Crystal record: AtBr2Cl (Cmc21)

AtBr2Cl was built from AtCl3 (Cmc21; itself a constructed crystal) by replacing 66.7% of the Cl by Br in an ordered pattern.

Structure relaxed by rVV10 in our DFT code. Relaxed separately: the hybrid HSE06+D3(BJ) (our DFT code) and the machine-learned potential PET-MAD-S 1.6+D3(BJ).

Computing times, on virtual CPUs of a shared AMD EPYC server
Method | k-points | One run
rVV10 (our DFT code) | 5×5×3 | 65 s on 1 CPU
r2SCAN+D3(BJ) (our DFT code) | 5×5×3 | 39 s on 1 CPU
SCAN+rVV10 (VASP) | 5×5×3 | not given
RS-DDH (VASP) | 3×3×2 | not given
HSE06+D3(BJ) (our DFT code) | 3×3×2 | 71 s on 2 CPUs
PET-MAD-S 1.6+D3(BJ) | n/a | under 1 s on 1 CPU
One run is the wall time to compute the 8-atom cell from scratch, at fixed geometry with those k-points, plus any analysis of its bands, orbitals and charges, which differs between methods. One run of RS-DDH (VASP) leaves out the run for its permittivity. Semilocal runs correct the energies, forces and stresses of HSE06+D3(BJ) (our DFT code) for a coarse k-mesh, and a single run's time leaves them out.

The formation energy's elemental references include the Br2 molecule. Spin-orbit coupling splits the 6p bands of At by 2 eV or more, so the gaps, masses and densities of states of a method without it are rough. HSE06+D3(BJ) (our DFT code): In tests on layered crystals, this functional made a layer's own lattice about 1% too small, and put the layers about 3% too close. The HSE06+D3(BJ) k-mesh is coarse, which can put its gap about 0.05 eV off. The geometry comes from the rVV10 functional, which tends to make lattice constants too large, by up to about 3%.

The crystal is orthorhombic (Cmc21). Its primitive cell in extended XYZ format, in Å:
8
Lattice="3.3884 -4.7815 0 3.3884 4.7815 0 0 0 8.2846" pbc="T T T"
Br 3.388 -3.678 6.954
Br 3.388 3.678 2.812
Br 3.388 -0.585 4.983
Br 3.388 0.585 0.841
Cl 3.388 -2.395 1.638
Cl 3.388 2.395 5.78
At 3.388 -3.132 4.113
At 3.388 3.132 8.255

At 0 K, rVV10 finds no imaginary vibration at the zone centre. Its rVV10 energy of mixing from AtCl3 and AtBr3 in the Cmc21 structure is −5 meV/atom.

Property | rVV10 | HSE06+D3(BJ) | PET-MAD-S 1.6+D3(BJ)
Band gap (eV) | 0.82 | 2.11 | n/a
Formation energy (eV/atom) | −0.504 | −0.465 | −0.412
Volume per atom (Å³) | 33.56 | 32.95 | 33.55
Bulk modulus (GPa) | 18 | 14 | 13

In rVV10 the gap is indirect; the valence edge is mainly At p and Br p; the conduction edge is mainly At p and Br p.